Relaxed structures from a DFT study of the reaction SiH3* → SiH2* + H* (decomposition of an adsorbed fragment; the group's H moves to a surface Si atom that is three or more bonds from its site, and its Si atom bonds to a surface Si atom that is two bonds from its site) at the two atoms of one dimer (Si-SiH3 and Si-H) on otherwise clean Si(001)-2×1, strained by +1.5% in its plane

They can include metastable forms and reference structures, such as a clean host or a free molecule. Learned potentials proposed many of the starting structures, and made any amorphous part.

A slab (H36Si113), relaxed in r2SCAN+rVV10 with the first 64 atoms held:
149
Lattice="15.6054 0 0 0 15.6054 0 0 0 25" pbc="T T F"
H 1.951 0.807 6
H 5.852 0.807 6
H 9.753 0.807 6
H 13.655 0.807 6
H 1.951 3.094 6
H 5.852 3.094 6
H 9.753 3.094 6
H 13.655 3.094 6
H 1.951 4.708 6
H 5.852 4.708 6
H 9.753 4.708 6
H 13.655 4.708 6
H 1.951 6.996 6
H 5.852 6.996 6
H 9.753 6.996 6
H 13.655 6.996 6
H 1.951 8.61 6
H 5.852 8.61 6
H 9.753 8.61 6
H 13.655 8.61 6
H 1.951 10.897 6
H 5.852 10.897 6
H 9.753 10.897 6
H 13.655 10.897 6
H 1.951 12.511 6
H 5.852 12.511 6
H 9.753 12.511 6
H 13.655 12.511 6
H 1.951 14.798 6
H 5.852 14.798 6
H 9.753 14.798 6
H 13.655 14.798 6
Si 1.951 1.951 6.955
Si 5.852 1.951 6.955
Si 9.753 1.951 6.955
Si 13.655 1.951 6.955
Si 1.951 5.852 6.955
Si 5.852 5.852 6.955
Si 9.753 5.852 6.955
Si 13.655 5.852 6.955
Si 1.951 9.753 6.955
Si 5.852 9.753 6.955
Si 9.753 9.753 6.955
Si 13.655 9.753 6.955
Si 1.951 13.655 6.955
Si 5.852 13.655 6.955
Si 9.753 13.655 6.955
Si 13.655 13.655 6.955
Si 0 1.951 8.3
Si 3.901 1.951 8.3
Si 7.803 1.951 8.3
Si 11.704 1.951 8.3
Si 0 5.852 8.3
Si 3.901 5.852 8.3
Si 7.803 5.852 8.3
Si 11.704 5.852 8.3
Si 0 9.753 8.3
Si 3.901 9.753 8.3
Si 7.803 9.753 8.3
Si 11.704 9.753 8.3
Si 0 13.655 8.3
Si 3.901 13.655 8.3
Si 7.803 13.655 8.3
Si 11.704 13.655 8.3
Si 3.925 0.002 9.644
Si -0.001 3.898 9.64
Si 3.94 3.894 9.628
Si 7.767 3.897 9.63
Si 11.781 3.889 9.624
Si 3.904 7.809 9.636
Si 7.742 7.802 9.634
Si 11.753 7.816 9.625
Si 15.565 7.807 9.631
Si 3.951 11.7 9.65
Si 15.554 15.604 9.633
Si 7.751 0.011 9.657
Si 11.712 0.01 9.662
Si 7.776 11.7 9.658
Si 11.74 11.695 9.667
Si 15.584 11.703 9.654
Si 9.785 3.879 10.828
Si 9.755 7.848 10.834
Si 9.723 0.032 10.943
Si 1.98 3.912 10.901
Si 1.921 7.805 10.896
Si 1.972 11.691 10.902
Si 9.752 11.681 10.938
Si 1.927 15.6 10.876
Si 5.833 0.003 11.101
Si 5.847 3.887 11.06
Si 13.694 3.899 11.069
Si 5.814 7.82 11.063
Si 13.658 7.82 11.068
Si 5.87 11.689 11.106
Si 13.667 11.692 11.104
Si 13.638 15.593 11.081
Si 9.822 5.856 12.021
Si 1.948 1.942 12.177
Si 1.98 5.856 12.206
Si 1.955 9.75 12.212
Si 1.944 13.658 12.186
Si 9.728 13.657 12.228
Si 9.679 2.027 12.268
Si 9.728 9.716 12.261
Si 5.78 5.853 12.4
Si 13.745 5.858 12.433
Si 13.713 1.946 12.461
Si 5.831 1.96 12.5
Si 5.806 9.733 12.516
Si 13.665 9.741 12.51
Si 5.829 13.653 12.489
Si 13.669 13.653 12.494
Si 7.942 5.853 13.358
Si 11.656 5.908 13.564
Si 0.146 1.847 13.726
Si 11.658 1.944 13.712
Si 3.769 2.046 13.711
Si 3.773 5.839 13.725
Si 0.151 5.983 13.736
Si 0.123 9.621 13.743
Si 11.573 9.75 13.727
Si 3.739 9.771 13.733
Si 3.771 13.546 13.721
Si 11.593 13.558 13.721
Si 0.129 13.749 13.723
Si 7.885 13.747 13.731
Si 7.858 1.959 13.815
Si 7.855 9.615 13.794
Si 1.006 3.924 14.424
Si 10.748 3.95 14.411
Si 0.997 11.676 14.427
Si 2.9 15.599 14.448
Si 10.625 15.575 14.446
Si 8.76 11.682 14.471
Si 8.422 4.081 14.855
Si 8.562 7.559 14.867
Si 10.955 7.748 14.864
Si 3.127 7.8 14.912
Si 10.983 11.667 15.007
Si 8.422 0.023 15.097
Si 3.236 3.928 15.06
Si 3.22 11.676 15.086
Si 0.672 15.598 15.141
Si 0.691 7.801 15.192
H 11.481 7.638 16.256
H 3.767 7.796 16.264
H 6.36 5.833 16.387
Si 7.851 5.853 16.4
H 8.323 5.812 17.813

A slab (H36Si113), relaxed in r2SCAN+rVV10 with the first 64 atoms held:
149
Lattice="15.6054 0 0 0 15.6054 0 0 0 25" pbc="T T F"
H 1.951 0.807 6
H 5.852 0.807 6
H 9.753 0.807 6
H 13.655 0.807 6
H 1.951 3.094 6
H 5.852 3.094 6
H 9.753 3.094 6
H 13.655 3.094 6
H 1.951 4.708 6
H 5.852 4.708 6
H 9.753 4.708 6
H 13.655 4.708 6
H 1.951 6.996 6
H 5.852 6.996 6
H 9.753 6.996 6
H 13.655 6.996 6
H 1.951 8.61 6
H 5.852 8.61 6
H 9.753 8.61 6
H 13.655 8.61 6
H 1.951 10.897 6
H 5.852 10.897 6
H 9.753 10.897 6
H 13.655 10.897 6
H 1.951 12.511 6
H 5.852 12.511 6
H 9.753 12.511 6
H 13.655 12.511 6
H 1.951 14.798 6
H 5.852 14.798 6
H 9.753 14.798 6
H 13.655 14.798 6
Si 1.951 1.951 6.955
Si 5.852 1.951 6.955
Si 9.753 1.951 6.955
Si 13.655 1.951 6.955
Si 1.951 5.852 6.955
Si 5.852 5.852 6.955
Si 9.753 5.852 6.955
Si 13.655 5.852 6.955
Si 1.951 9.753 6.955
Si 5.852 9.753 6.955
Si 9.753 9.753 6.955
Si 13.655 9.753 6.955
Si 1.951 13.655 6.955
Si 5.852 13.655 6.955
Si 9.753 13.655 6.955
Si 13.655 13.655 6.955
Si 0 1.951 8.3
Si 3.901 1.951 8.3
Si 7.803 1.951 8.3
Si 11.704 1.951 8.3
Si 0 5.852 8.3
Si 3.901 5.852 8.3
Si 7.803 5.852 8.3
Si 11.704 5.852 8.3
Si 0 9.753 8.3
Si 3.901 9.753 8.3
Si 7.803 9.753 8.3
Si 11.704 9.753 8.3
Si 0 13.655 8.3
Si 3.901 13.655 8.3
Si 7.803 13.655 8.3
Si 11.704 13.655 8.3
Si 15.545 -0.001 9.637
Si 3.953 3.893 9.622
Si 7.778 3.897 9.629
Si 11.773 3.888 9.624
Si 15.596 3.898 9.638
Si 3.917 7.81 9.632
Si 7.754 7.804 9.635
Si 11.746 7.816 9.624
Si 15.559 7.807 9.628
Si 3.965 11.702 9.645
Si 3.93 0.002 9.653
Si 7.76 0.008 9.662
Si 11.698 0.009 9.669
Si 7.786 11.703 9.657
Si 11.732 11.696 9.667
Si 15.578 11.703 9.651
Si 9.786 3.873 10.843
Si 1.985 3.898 10.878
Si 1.926 7.806 10.877
Si 9.761 7.86 10.85
Si 1.979 11.704 10.88
Si 9.752 11.691 10.949
Si 1.921 15.6 10.877
Si 9.719 0.018 10.974
Si 5.857 3.878 11.056
Si 13.686 3.893 11.07
Si 5.822 7.827 11.061
Si 13.653 7.821 11.062
Si 5.878 11.7 11.103
Si 13.663 11.697 11.1
Si 5.841 15.604 11.113
Si 13.629 15.59 11.083
Si 9.827 5.86 12.018
Si 1.95 1.946 12.181
Si 1.969 5.852 12.178
Si 1.944 9.754 12.189
Si 1.946 13.653 12.191
Si 9.685 2.019 12.287
Si 9.719 9.729 12.262
Si 9.721 13.649 12.265
Si 5.816 5.849 12.382
Si 13.715 5.859 12.426
Si 13.689 1.942 12.466
Si 5.847 1.962 12.509
Si 5.861 9.744 12.509
Si 13.633 9.743 12.497
Si 5.861 13.648 12.51
Si 13.644 13.65 12.498
Si 7.961 5.86 13.369
Si 11.637 5.905 13.575
Si 0.129 1.836 13.722
Si 11.647 1.928 13.731
Si 3.774 2.05 13.713
Si 3.804 5.752 13.705
Si 0.139 5.957 13.702
Si 0.106 9.644 13.712
Si 11.559 9.777 13.724
Si 3.782 9.859 13.71
Si 3.783 13.548 13.717
Si 11.589 13.517 13.748
Si 0.111 13.752 13.716
Si 7.868 1.961 13.831
Si 7.897 9.693 13.805
Si 7.911 13.665 13.761
Si 1.002 3.899 14.433
Si 2.913 7.804 14.432
Si 0.987 11.697 14.442
Si 2.9 15.599 14.445
Si 10.779 3.941 14.463
Si 10.667 15.546 14.489
Si 8.446 4.088 14.863
Si 8.545 7.595 14.855
Si 10.945 7.766 14.851
Si 8.56 11.684 14.944
Si 8.439 -0.001 15.043
Si 3.231 3.905 15.119
Si 0.684 7.798 15.125
Si 3.216 11.702 15.127
Si 10.977 11.652 15.059
Si 0.671 15.595 15.14
H 11.467 7.661 16.247
H 7.988 11.699 16.322
H 6.366 5.841 16.372
Si 7.859 5.875 16.389
H 8.311 5.846 17.81

A slab (H36Si113), relaxed in r2SCAN+rVV10 with the first 64 atoms held:
149
Lattice="15.6054 0 0 0 15.6054 0 0 0 25" pbc="T T F"
H 1.951 0.807 6
H 5.852 0.807 6
H 9.753 0.807 6
H 13.655 0.807 6
H 1.951 3.094 6
H 5.852 3.094 6
H 9.753 3.094 6
H 13.655 3.094 6
H 1.951 4.708 6
H 5.852 4.708 6
H 9.753 4.708 6
H 13.655 4.708 6
H 1.951 6.996 6
H 5.852 6.996 6
H 9.753 6.996 6
H 13.655 6.996 6
H 1.951 8.61 6
H 5.852 8.61 6
H 9.753 8.61 6
H 13.655 8.61 6
H 1.951 10.897 6
H 5.852 10.897 6
H 9.753 10.897 6
H 13.655 10.897 6
H 1.951 12.511 6
H 5.852 12.511 6
H 9.753 12.511 6
H 13.655 12.511 6
H 1.951 14.798 6
H 5.852 14.798 6
H 9.753 14.798 6
H 13.655 14.798 6
Si 1.951 1.951 6.955
Si 5.852 1.951 6.955
Si 9.753 1.951 6.955
Si 13.655 1.951 6.955
Si 1.951 5.852 6.955
Si 5.852 5.852 6.955
Si 9.753 5.852 6.955
Si 13.655 5.852 6.955
Si 1.951 9.753 6.955
Si 5.852 9.753 6.955
Si 9.753 9.753 6.955
Si 13.655 9.753 6.955
Si 1.951 13.655 6.955
Si 5.852 13.655 6.955
Si 9.753 13.655 6.955
Si 13.655 13.655 6.955
Si 0 1.951 8.3
Si 3.901 1.951 8.3
Si 7.803 1.951 8.3
Si 11.704 1.951 8.3
Si 0 5.852 8.3
Si 3.901 5.852 8.3
Si 7.803 5.852 8.3
Si 11.704 5.852 8.3
Si 0 9.753 8.3
Si 3.901 9.753 8.3
Si 7.803 9.753 8.3
Si 11.704 9.753 8.3
Si 0 13.655 8.3
Si 3.901 13.655 8.3
Si 7.803 13.655 8.3
Si 11.704 13.655 8.3
Si 15.543 0.001 9.637
Si 3.955 3.893 9.625
Si 7.785 3.897 9.634
Si 11.776 3.889 9.625
Si 15.594 3.899 9.642
Si 3.917 7.81 9.633
Si 7.757 7.807 9.639
Si 11.746 7.817 9.624
Si 15.558 7.805 9.629
Si 3.961 11.702 9.643
Si 7.778 11.701 9.649
Si 15.578 11.703 9.649
Si 3.928 0.003 9.654
Si 7.754 0.003 9.661
Si 11.695 0.007 9.667
Si 11.732 11.694 9.661
Si 9.794 3.87 10.848
Si 1.918 0 10.878
Si 1.987 3.9 10.878
Si 1.926 7.804 10.877
Si 9.763 7.842 10.855
Si 1.977 11.705 10.879
Si 9.745 11.676 10.93
Si 9.711 0.019 10.962
Si 5.838 0.008 11.115
Si 13.625 0.002 11.083
Si 5.862 3.88 11.058
Si 13.685 3.898 11.079
Si 5.823 7.821 11.062
Si 13.651 7.809 11.066
Si 5.874 11.7 11.1
Si 13.662 11.698 11.095
Si 9.854 5.853 12.034
Si 1.947 1.95 12.186
Si 1.971 5.852 12.184
Si 1.945 9.754 12.185
Si 9.709 13.636 12.225
Si 1.945 13.656 12.187
Si 9.696 2.001 12.275
Si 9.709 9.724 12.256
Si 5.831 5.848 12.39
Si 5.858 1.97 12.52
Si 13.664 1.952 12.484
Si 13.694 5.859 12.45
Si 5.851 9.742 12.503
Si 13.649 9.74 12.488
Si 5.851 13.651 12.5
Si 13.657 13.658 12.48
Si 7.982 5.853 13.369
Si 11.615 5.864 13.611
Si 0.119 1.845 13.72
Si 11.601 2.013 13.726
Si 3.777 2.057 13.715
Si 3.812 5.75 13.707
Si 0.135 5.955 13.702
Si 0.113 9.641 13.715
Si 11.572 9.723 13.71
Si 3.777 9.858 13.709
Si 3.778 13.553 13.714
Si 11.589 13.604 13.703
Si 7.907 13.678 13.744
Si 0.113 13.758 13.717
Si 7.891 2.001 13.837
Si 7.885 9.672 13.804
Si 2.901 0.001 14.444
Si 1.004 3.901 14.436
Si 2.915 7.799 14.433
Si 0.988 11.699 14.439
Si 10.656 0.01 14.469
Si 10.897 3.98 14.805
Si 8.507 4.114 14.878
Si 8.537 7.587 14.869
Si 10.941 7.745 14.863
Si 8.492 11.687 14.926
Si 10.895 11.671 14.852
Si 8.442 0.01 15.034
Si 3.233 3.907 15.125
Si 0.687 7.794 15.126
Si 3.215 11.704 15.125
Si 0.671 15.603 15.137
H 6.31 5.865 16.322
H 11.468 7.694 16.259
H 8.027 11.71 16.343
Si 7.802 5.864 16.386
H 8.205 5.867 17.822

A slab (H36Si113), relaxed in r2SCAN+rVV10 with the first 64 atoms held:
149
Lattice="15.6054 0 0 0 15.6054 0 0 0 25" pbc="T T F"
H 1.951 0.807 6
H 5.852 0.807 6
H 9.753 0.807 6
H 13.655 0.807 6
H 1.951 3.094 6
H 5.852 3.094 6
H 9.753 3.094 6
H 13.655 3.094 6
H 1.951 4.708 6
H 5.852 4.708 6
H 9.753 4.708 6
H 13.655 4.708 6
H 1.951 6.996 6
H 5.852 6.996 6
H 9.753 6.996 6
H 13.655 6.996 6
H 1.951 8.61 6
H 5.852 8.61 6
H 9.753 8.61 6
H 13.655 8.61 6
H 1.951 10.897 6
H 5.852 10.897 6
H 9.753 10.897 6
H 13.655 10.897 6
H 1.951 12.511 6
H 5.852 12.511 6
H 9.753 12.511 6
H 13.655 12.511 6
H 1.951 14.798 6
H 5.852 14.798 6
H 9.753 14.798 6
H 13.655 14.798 6
Si 1.951 1.951 6.955
Si 5.852 1.951 6.955
Si 9.753 1.951 6.955
Si 13.655 1.951 6.955
Si 1.951 5.852 6.955
Si 5.852 5.852 6.955
Si 9.753 5.852 6.955
Si 13.655 5.852 6.955
Si 1.951 9.753 6.955
Si 5.852 9.753 6.955
Si 9.753 9.753 6.955
Si 13.655 9.753 6.955
Si 1.951 13.655 6.955
Si 5.852 13.655 6.955
Si 9.753 13.655 6.955
Si 13.655 13.655 6.955
Si 0 1.951 8.3
Si 3.901 1.951 8.3
Si 7.803 1.951 8.3
Si 11.704 1.951 8.3
Si 0 5.852 8.3
Si 3.901 5.852 8.3
Si 7.803 5.852 8.3
Si 11.704 5.852 8.3
Si 0 9.753 8.3
Si 3.901 9.753 8.3
Si 7.803 9.753 8.3
Si 11.704 9.753 8.3
Si 0 13.655 8.3
Si 3.901 13.655 8.3
Si 7.803 13.655 8.3
Si 11.704 13.655 8.3
Si 15.539 0 9.64
Si 3.963 3.904 9.646
Si 3.914 7.796 9.636
Si 7.752 7.801 9.633
Si 11.746 7.788 9.623
Si 15.553 7.799 9.633
Si 3.956 11.712 9.626
Si 7.783 11.708 9.632
Si 11.778 11.716 9.623
Si 15.594 11.706 9.641
Si 7.785 3.905 9.654
Si 11.737 3.911 9.665
Si 15.576 3.903 9.651
Si 3.924 15.602 9.655
Si 7.748 15.6 9.655
Si 11.7 15.598 9.662
Si 9.755 7.772 10.841
Si 9.794 11.732 10.841
Si 1.915 0.002 10.88
Si 1.976 3.901 10.88
Si 9.754 3.928 10.941
Si 1.923 7.802 10.88
Si 1.986 11.707 10.878
Si 9.709 15.575 10.94
Si 13.621 0.001 11.09
Si 5.881 3.906 11.103
Si 13.663 3.908 11.105
Si 5.823 7.789 11.064
Si 13.645 7.792 11.076
Si 5.863 11.725 11.06
Si 13.687 11.707 11.078
Si 5.836 15.594 11.113
Si 9.858 9.752 12.029
Si 9.732 1.948 12.217
Si 1.943 1.952 12.188
Si 1.943 5.852 12.188
Si 1.97 9.755 12.184
Si 1.946 13.657 12.188
Si 9.734 5.896 12.256
Si 9.698 13.606 12.254
Si 5.836 9.76 12.398
Si 13.643 1.949 12.497
Si 5.846 1.951 12.5
Si 5.847 5.866 12.505
Si 13.634 5.862 12.507
Si 13.69 9.747 12.452
Si 5.86 13.636 12.522
Si 13.655 13.652 12.483
Si 7.993 9.765 13.371
Si 11.608 9.744 13.61
Si 0.11 1.849 13.718
Si 7.905 1.856 13.742
Si 11.572 2.04 13.731
Si 3.774 2.053 13.718
Si 3.775 5.748 13.714
Si 11.555 5.843 13.748
Si 0.11 5.96 13.717
Si 0.133 9.65 13.702
Si 3.811 9.858 13.708
Si 3.778 13.549 13.715
Si 11.584 13.583 13.714
Si 0.114 13.757 13.719
Si 7.88 5.989 13.81
Si 7.904 13.612 13.828
Si 0.99 3.905 14.443
Si 2.915 7.809 14.434
Si 1.003 11.703 14.437
Si 2.898 15.602 14.445
Si 8.788 3.918 14.483
Si 10.667 15.602 14.462
Si 10.971 7.857 14.869
Si 8.57 8.048 14.885
Si 8.523 11.503 14.876
Si 10.925 11.618 14.871
Si 0.669 0.001 15.133
Si 3.219 3.902 15.133
Si 11.008 3.928 15.059
Si 0.687 7.809 15.124
Si 3.233 11.7 15.128
Si 8.457 15.572 15.091
H 11.486 7.937 16.268
H 6.302 9.748 16.278
H 11.47 11.587 16.261
Si 7.791 9.765 16.385
H 8.152 9.766 17.832
